Relaxed structures: Ni4Sn3Sb

The Sn and Sb atoms of Ni4Sn3Sb were arranged in different patterns on the sites that they share. All patterns used one cell of 16 atoms with 8 of these sites, and the atoms and the lattice relaxed.

Ni4Sn3Sb (Pmm2), relaxed in r2SCAN (VASP):
{"group": "Pmm2", "cell": {"a": 3.946, "b": 5.044, "c": 6.84}, "sites": [["Ni", "2g", 0, 0.2524, 0.4926], ["Ni", "2h", 0.5, 0.2506, 0.9993], ["Sb", "1b", 0, 0.5, 0.1618], ["Sn", "1a", 0, 0, 0.826], ["Sn", "1c", 0.5, 0, 0.3325], ["Sn", "1d", 0.5, 0.5, 0.6638]]}

Ni4Sn3Sb (Pmm2), relaxed in PBEsol (VASP):
{"group": "Pmm2", "cell": {"a": 3.925, "b": 5.01, "c": 6.805}, "sites": [["Ni", "2g", 0, 0.2505, 0.9992], ["Ni", "2h", 0.5, 0.2522, 0.4928], ["Sb", "1d", 0.5, 0.5, 0.1618], ["Sn", "1a", 0, 0, 0.3322], ["Sn", "1b", 0, 0.5, 0.6639], ["Sn", "1c", 0.5, 0, 0.8261]]}

Ni4Sn3Sb (Cm), relaxed in r2SCAN (VASP):
{"group": "Cm", "cell": {"a": 7.875, "b": 10.095, "c": 3.943, "beta": 119.85}, "sites": [["Ni", "4b", 0.246, 0.3748, 0.9972], ["Ni", "4b", 0.2553, 0.1234, 0.0062], ["Sb", "2a", 0.4186, 0, 0.6686], ["Sn", "2a", 0.4163, 0.5, 0.6667], ["Sn", "4b", 0.0839, 0.2455, 0.3358]]}

Ni4Sn3Sb (C2/m), relaxed in PBEsol (VASP):
{"group": "C2/m", "cell": {"a": 10.025, "b": 7.844, "c": 8.453, "beta": 126.37}, "sites": [["Ni", "2a", 0, 0, 0], ["Ni", "2b", 0, 0.5, 0], ["Ni", "4f", 0.25, 0.25, 0.5], ["Ni", "4h", 0, 0.2567, 0.5], ["Ni", "4i", 0.2495, 0.5, 0.9955], ["Sb", "4i", 0.2129, 0.5, 0.6675], ["Sn", "4i", 0.2051, 0, 0.6686], ["Sn", "8j", 0.0421, 0.2508, 0.8341]]}

Ni4Sn3Sb (C2/c), relaxed in PBEsol (VASP):
{"group": "C2/c", "cell": {"a": 7.84, "b": 13.618, "c": 6.363, "beta": 128.0}, "sites": [["Ni", "8f", 0.1205, 0.3776, 0.4977], ["Ni", "8f", 0.1288, 0.1245, 0.0007], ["Sb", "4e", 0, 0.4574, 0.75], ["Sn", "4e", 0, 0.0424, 0.25], ["Sn", "8f", 0.2452, 0.2095, 0.7417]]}
